Relaxed point defects in ZrSnO3 (R-3)

Each is one defect in a periodic cell, named by the atoms that it adds and removes. Nearby atoms may have rearranged, and its site needn't be the most stable one. Unless it was free, the lattice is the bulk crystal's, which may come from another functional.

One interstitial H atom (HO36Sn12Zr12, charge +1), loosely relaxed in r2SCAN+rVV10:
61
Lattice="-2.7123 -7.8298 6.7609 -8.137 1.566 6.7609 -8.137 -1.566 -6.7609" pbc="T T T"
O -9.933 -1.524 -4.457
Zr -8.152 -1.563 -3.351
O -8.999 -3.138 -2.263
O -11.785 -1.52 -2.252
O -6.34 -1.517 -2.291
Sn -10.853 -3.14 -1.16
Sn -5.41 -3.115 -1.182
Sn -10.878 -6.254 1.179
Sn -13.603 -1.61 1.167
Sn -8.133 -1.565 1.159
Sn -2.707 -1.547 1.208
O -7.285 -6.269 2.24
O -7.207 -3.181 2.234
O -12.657 0.034 2.232
O -9.947 -7.866 2.283
O -12.725 -6.25 2.291
O -4.476 -4.672 2.26
O -15.328 -4.649 2.289
O -9.931 -4.649 2.276
O -12.626 -3.164 2.298
O -1.791 -3.165 2.283
O -15.442 -1.555 2.27
O -9.928 -1.542 2.33
O -4.564 -1.536 2.262
O -7.249 -0.016 2.35
Zr -8.132 -4.708 3.332
Zr -5.415 -3.14 3.297
Zr -10.927 0.002 3.268
Zr -13.571 -7.819 3.387
Zr -8.167 -7.813 3.36
Zr -13.557 -4.686 3.424
Zr -2.711 -4.67 3.417
Zr -16.27 -3.124 3.378
Zr -10.844 -3.129 3.394
Zr -5.427 -0.002 3.444
O -6.33 -7.867 4.423
O -3.573 -6.299 4.442
O -6.354 -4.633 4.443
O -11.783 -7.854 4.49
O -14.424 -6.258 4.501
O -8.976 -6.262 4.473
O -17.199 -4.662 4.48
O -11.758 -4.643 4.504
O -9.04 -3.195 4.484
O -3.654 -3.165 4.466
O -14.493 -3.147 4.487
O -6.262 -1.616 4.497
O -11.696 -1.539 4.461
O -9.087 0.091 4.638
Sn -5.449 -6.229 5.531
H -9.378 0.498 5.475
Sn -16.286 -6.269 5.595
Sn -10.83 -6.265 5.591
Sn -8.009 -1.792 5.656
Sn -13.565 -4.686 7.904
Sn -8.075 -4.693 7.941
O -12.619 -6.338 8.98
O -9.976 -4.667 8.998
O -7.232 -6.314 9.063
Zr -10.813 -6.198 10.002
O -9.097 -6.291 11.223

One interstitial H atom (HO36Sn12Zr12, charge -1), loosely relaxed in r2SCAN+rVV10:
61
Lattice="-2.7123 -7.8298 6.7609 -8.137 1.566 6.7609 -8.137 -1.566 -6.7609" pbc="T T T"
O -9.89 -1.516 -4.473
Zr -8.138 -1.573 -3.372
O -8.965 -3.137 -2.255
O -11.691 -1.505 -2.253
O -6.32 -1.528 -2.331
Sn -10.83 -3.142 -1.168
Sn -5.388 -3.141 -1.247
Sn -10.861 -6.291 1.125
Sn -13.625 -1.581 1.097
Sn -2.794 -1.582 1.161
Sn -8.048 -1.549 1.224
O -9.934 -7.894 2.224
O -12.717 -6.264 2.22
O -7.266 -6.243 2.244
O -9.893 -4.69 2.202
O -12.674 -3.225 2.159
O -9.963 -1.565 2.22
O -12.636 0.063 2.176
O -15.389 -4.695 2.285
O -4.471 -4.689 2.331
O -1.816 -3.177 2.319
O -15.438 -1.578 2.256
O -4.598 -1.587 2.291
O -7.2 -3.143 2.362
O -7.215 -0.019 2.435
Zr -10.872 -3.16 3.228
Zr -13.547 -7.839 3.326
Zr -8.139 -7.832 3.286
Zr -13.581 -4.707 3.347
Zr -10.873 -0.013 3.314
Zr -8.132 -4.698 3.4
Zr -2.711 -4.742 3.418
Zr -16.298 -3.138 3.36
Zr -5.411 -3.125 3.488
Zr -5.399 -0.052 3.513
O -11.79 -1.602 4.298
O -6.381 -7.892 4.427
O -9.003 -6.292 4.44
O -11.78 -4.66 4.394
O -9.179 -3.251 4.445
O -14.485 -3.174 4.44
O -11.749 -7.841 4.451
O -14.387 -6.267 4.475
O -17.175 -4.664 4.503
O -6.367 -4.71 4.505
O -3.583 -3.214 4.532
O -3.575 -6.291 4.565
O -5.965 -1.594 4.619
O -9.206 0.023 4.573
Sn -10.848 -6.231 5.532
Sn -5.475 -6.336 5.594
Sn -16.217 -6.244 5.601
Sn -8.662 -1.708 5.863
H -10.362 -1.923 6.452
Sn -8.186 -4.763 7.986
Sn -13.498 -4.684 7.967
O -12.587 -6.313 9.064
O -7.216 -6.325 9.066
O -10 -4.77 9.126
Zr -10.858 -6.331 10.29
O -9.048 -6.301 11.326

One interstitial H atom (HO84Sn28Zr28, atomic moments summing to 0.7 μB), relaxed in r2SCAN+rVV10:
141
Lattice="10.8493 9.3958 0 -2.7123 14.0937 0 2.7123 7.8298 13.5218" pbc="T T T"
Sn 0.013 3.128 1.175
Sn 2.719 7.833 1.183
Sn 8.134 7.83 1.183
Sn -0.004 12.533 1.177
Sn 5.428 12.525 1.17
Sn 2.712 17.233 1.177
Sn 8.142 17.234 1.17
O 6.374 14.137 2.249
O 0.94 4.734 2.278
O 3.635 6.221 2.285
O 0.865 7.844 2.278
O 6.282 7.843 2.29
O 3.651 9.435 2.286
O 9.075 9.429 2.278
O 0.919 10.922 2.276
O 6.34 10.923 2.285
O 3.571 12.528 2.268
O 9.009 12.534 2.264
O 0.94 14.13 2.274
O -1.784 15.611 2.282
O 3.637 15.62 2.269
O 9.071 15.626 2.262
O 0.862 17.233 2.283
O 6.288 17.244 2.267
O 3.643 18.831 2.284
O 9.072 18.832 2.278
O 6.345 20.316 2.282
O 8.996 21.932 2.283
Zr 5.439 15.66 3.34
Zr 2.715 4.694 3.405
Zr 0.006 6.267 3.353
Zr 5.423 6.267 3.371
Zr -0.001 9.399 3.401
Zr 5.426 9.399 3.41
Zr 2.705 10.964 3.353
Zr 8.14 10.968 3.355
Zr 2.726 14.092 3.385
Zr 8.147 14.098 3.379
Zr 0.008 15.654 3.362
Zr 5.426 18.792 3.402
Zr 8.137 20.358 3.364
Zr 8.138 23.49 3.404
O 4.54 14.118 4.44
O 1.781 6.228 4.482
O 4.564 7.826 4.49
O 1.792 9.442 4.483
O 7.219 9.447 4.485
O 4.48 10.928 4.503
O 9.919 10.928 4.481
O 1.859 12.527 4.475
O 7.3 12.534 4.457
O -0.915 14.134 4.485
O 9.934 14.14 4.473
O 1.793 15.615 4.478
O 7.212 15.627 4.465
O -0.854 17.213 4.483
O 4.572 17.209 4.474
O 9.995 17.219 4.479
O 1.796 18.83 4.488
O 7.218 18.833 4.484
O 4.493 20.321 4.486
O 9.919 20.325 4.484
O 7.279 21.915 4.485
Sn 2.707 7.83 5.586
Sn 0.014 12.531 5.583
Sn 5.401 12.511 5.571
Sn 10.849 12.532 5.579
Sn 2.721 17.215 5.581
Sn 8.14 17.219 5.578
Sn 5.425 21.928 5.583
H 3.931 13.135 6.713
Sn 5.399 9.404 7.949
Sn 8.111 14.088 7.938
Sn -0.014 18.782 7.946
Sn 5.415 18.788 7.94
Sn 2.679 14.099 7.971
Sn 10.837 18.805 7.956
Sn 8.13 23.481 7.955
O 6.328 11.004 9.047
O 9.037 12.485 9.041
O 6.257 14.089 9.04
O 11.694 14.096 9.045
O 3.642 15.687 9.023
O 9.056 15.69 9.04
O 0.901 17.168 9.046
O 6.332 17.175 9.038
O 11.755 17.184 9.045
O 3.556 18.795 9.036
O 0.916 20.392 9.041
O 6.34 20.389 9.046
O 3.613 21.883 9.039
O 6.266 23.499 9.043
O 3.549 9.414 9.059
O 0.912 10.996 9.079
O 3.577 12.515 9.113
O 0.81 14.082 9.077
O 8.98 18.799 9.052
O 9.039 21.874 9.067
O 9.052 25.086 9.056
Zr 2.698 7.827 10.127
Zr 5.399 12.528 10.143
Zr 2.699 17.218 10.114
Zr 8.123 17.219 10.12
Zr 5.408 21.925 10.122
Zr 8.118 26.619 10.128
Zr 2.688 10.961 10.201
Zr 5.415 15.655 10.165
Zr 10.836 15.656 10.16
Zr 2.696 20.353 10.157
Zr 8.113 20.35 10.178
Zr 10.82 21.916 10.169
Zr 10.826 25.049 10.184
Zr 5.402 25.056 10.161
O 7.186 12.492 11.248
O 9.974 14.085 11.246
O 1.785 15.695 11.243
O 7.204 15.694 11.243
O 12.626 15.699 11.245
O 4.475 17.184 11.239
O 9.898 17.18 11.247
O 1.84 18.774 11.236
O 7.257 18.77 11.248
O 4.486 20.4 11.241
O 1.767 21.881 11.245
O 4.548 23.48 11.244
O 7.19 25.101 11.249
O 1.835 9.374 11.265
O 4.491 11 11.265
O 1.747 12.481 11.294
O 4.562 14.094 11.265
O 9.897 20.385 11.275
O 7.179 21.884 11.253
O 9.96 23.484 11.276
O 9.895 26.587 11.255
Sn 5.403 18.787 12.342
Sn 10.838 28.188 12.347
Sn 2.702 14.099 12.359
Sn 8.123 14.088 12.351
Sn 10.829 18.77 12.36
Sn 2.702 23.477 12.353
Sn 8.1 23.49 12.359

One interstitial H atom (HO36Sn12Zr12, charge +1), relaxed in HSE06:
61
Lattice="-2.7123 -7.8298 6.7609 -8.137 1.566 6.7609 -8.137 -1.566 -6.7609" pbc="T T T"
O -9.929 -1.515 -4.443
Zr -8.151 -1.561 -3.349
O -8.991 -3.136 -2.27
O -11.792 -1.512 -2.257
O -6.343 -1.51 -2.298
Sn -10.855 -3.143 -1.188
Sn -5.407 -3.111 -1.201
Sn -10.885 -6.256 1.199
Sn -13.607 -1.613 1.188
Sn -8.134 -1.562 1.171
Sn -2.702 -1.54 1.228
O -7.291 -6.269 2.244
O -7.205 -3.184 2.239
O -12.652 0.037 2.238
O -9.945 -7.872 2.289
O -12.731 -6.25 2.305
O -4.473 -4.667 2.262
O -15.321 -4.639 2.304
O -9.93 -4.643 2.282
O -12.623 -3.17 2.308
O -1.787 -3.167 2.292
O -15.445 -1.554 2.284
O -9.938 -1.542 2.334
O -4.566 -1.536 2.273
O -7.248 -0.007 2.354
Zr -8.134 -4.708 3.326
Zr -5.414 -3.142 3.293
Zr -10.928 0.003 3.273
Zr -13.57 -7.817 3.394
Zr -8.169 -7.815 3.357
Zr -13.556 -4.687 3.428
Zr -2.709 -4.67 3.411
Zr -16.269 -3.121 3.382
Zr -10.844 -3.128 3.395
Zr -5.429 0 3.443
O -6.342 -7.874 4.412
O -3.566 -6.292 4.432
O -6.356 -4.635 4.43
O -11.785 -7.858 4.487
O -14.418 -6.257 4.498
O -8.968 -6.261 4.459
O -17.204 -4.652 4.473
O -11.76 -4.636 4.498
O -14.494 -3.153 4.484
O -9.041 -3.203 4.474
O -3.66 -3.175 4.454
O -6.256 -1.619 4.484
O -11.69 -1.54 4.452
O -9.096 0.098 4.638
Sn -5.449 -6.24 5.509
H -9.388 0.492 5.474
Sn -16.292 -6.27 5.57
Sn -10.826 -6.264 5.569
Sn -8.001 -1.808 5.635
Sn -13.563 -4.688 7.917
Sn -8.067 -4.684 7.964
O -12.614 -6.345 8.992
O -9.977 -4.673 9.009
O -7.229 -6.315 9.073
Zr -10.816 -6.199 10.014
O -9.101 -6.299 11.216

One interstitial H atom (HO36Sn12Zr12, atomic moments summing to 0.5 μB), loosely relaxed in HSE06:
61
Lattice="-2.7123 -7.8298 6.7609 -8.137 1.566 6.7609 -8.137 -1.566 -6.7609" pbc="T T T"
O -9.953 -1.499 -4.448
Zr -8.17 -1.552 -3.381
O -8.995 -3.131 -2.294
O -6.362 -1.489 -2.338
O -11.797 -1.516 -2.228
Sn -10.861 -3.176 -1.21
Sn -5.451 -3.062 -1.202
Sn -10.936 -6.205 1.201
Sn -13.577 -1.646 1.199
Sn -8.171 -1.521 1.215
Sn -2.726 -1.496 1.17
O -9.997 -7.863 2.231
O -7.327 -6.255 2.169
O -4.469 -4.631 2.176
O -7.236 -3.156 2.238
O -1.755 -3.132 2.231
O -12.663 0.025 2.217
O -12.746 -6.243 2.338
O -15.32 -4.671 2.342
O -9.96 -4.61 2.292
O -15.428 -1.553 2.278
O -4.61 -1.505 2.259
O -12.614 -3.172 2.365
O -9.956 -1.538 2.386
O -7.256 0.012 2.387
Zr -8.196 -7.814 3.259
Zr -8.146 -4.703 3.309
Zr -2.7 -4.644 3.314
Zr -5.419 -3.13 3.255
Zr -10.927 0.038 3.324
Zr -13.59 -7.82 3.433
Zr -16.265 -3.121 3.359
Zr -13.554 -4.683 3.467
Zr -10.82 -3.109 3.483
Zr -5.463 -0.016 3.487
O -6.433 -7.814 4.359
O -8.996 -6.278 4.398
O -3.582 -6.185 4.379
O -6.343 -4.665 4.365
O -3.644 -3.153 4.384
O -11.781 -7.868 4.492
O -14.425 -6.257 4.542
O -17.226 -4.626 4.451
O -11.765 -4.637 4.548
O -9.038 -3.287 4.54
O -14.507 -3.136 4.498
O -6.178 -1.665 4.521
O -11.71 -1.51 4.488
O -9.28 0.422 4.587
H -8.987 -0.088 5.364
Sn -5.436 -6.265 5.467
Sn -10.788 -6.284 5.566
Sn -16.332 -6.234 5.569
Sn -7.761 -2.15 5.902
Sn -13.568 -4.687 7.88
Sn -8.06 -4.738 7.956
O -12.638 -6.322 8.966
O -9.983 -4.662 8.985
O -7.221 -6.333 9.12
Zr -10.853 -6.176 10.049
O -9.124 -6.275 11.231

One interstitial H atom (HO36Sn12Zr12, charge -1), relaxed in HSE06:
61
Lattice="-2.7123 -7.8298 6.7609 -8.137 1.566 6.7609 -8.137 -1.566 -6.7609" pbc="T T T"
O -9.892 -1.511 -4.464
Zr -8.141 -1.57 -3.37
O -8.965 -3.139 -2.268
O -11.69 -1.501 -2.261
O -6.328 -1.522 -2.337
Sn -5.392 -3.142 -1.263
Sn -10.834 -3.147 -1.18
Sn -10.859 -6.286 1.147
Sn -13.627 -1.582 1.117
Sn -2.776 -1.587 1.181
Sn -8.053 -1.549 1.246
O -9.936 -7.897 2.234
O -12.72 -6.264 2.231
O -9.891 -4.681 2.21
O -12.67 -3.23 2.169
O -9.972 -1.565 2.233
O -12.635 0.071 2.188
O -7.275 -6.243 2.253
O -15.385 -4.689 2.288
O -4.465 -4.69 2.336
O -1.808 -3.191 2.325
O -15.443 -1.575 2.268
O -4.586 -1.582 2.292
O -7.191 -3.145 2.37
O -7.207 -0.017 2.444
Zr -10.872 -3.16 3.234
Zr -13.548 -7.834 3.331
Zr -8.143 -7.83 3.287
Zr -13.583 -4.706 3.343
Zr -10.875 -0.012 3.316
Zr -8.132 -4.696 3.397
Zr -2.708 -4.748 3.416
Zr -16.295 -3.14 3.359
Zr -5.4 -3.122 3.483
Zr -5.394 -0.051 3.512
O -11.793 -1.602 4.29
O -6.389 -7.892 4.419
O -11.754 -7.845 4.449
O -8.998 -6.288 4.432
O -11.786 -4.658 4.387
O -9.18 -3.258 4.435
O -14.489 -3.179 4.433
O -14.387 -6.265 4.466
O -17.176 -4.66 4.496
O -6.364 -4.702 4.492
O -3.579 -3.222 4.52
O -3.572 -6.296 4.552
O -5.94 -1.594 4.604
O -9.211 0.034 4.563
Sn -10.849 -6.231 5.519
Sn -5.475 -6.335 5.575
Sn -16.221 -6.248 5.583
Sn -8.67 -1.706 5.856
H -10.382 -1.928 6.447
Sn -8.188 -4.759 7.999
Sn -13.503 -4.688 7.984
O -12.586 -6.319 9.072
O -7.211 -6.325 9.069
O -10.002 -4.772 9.132
Zr -10.857 -6.333 10.288
O -9.05 -6.309 11.316
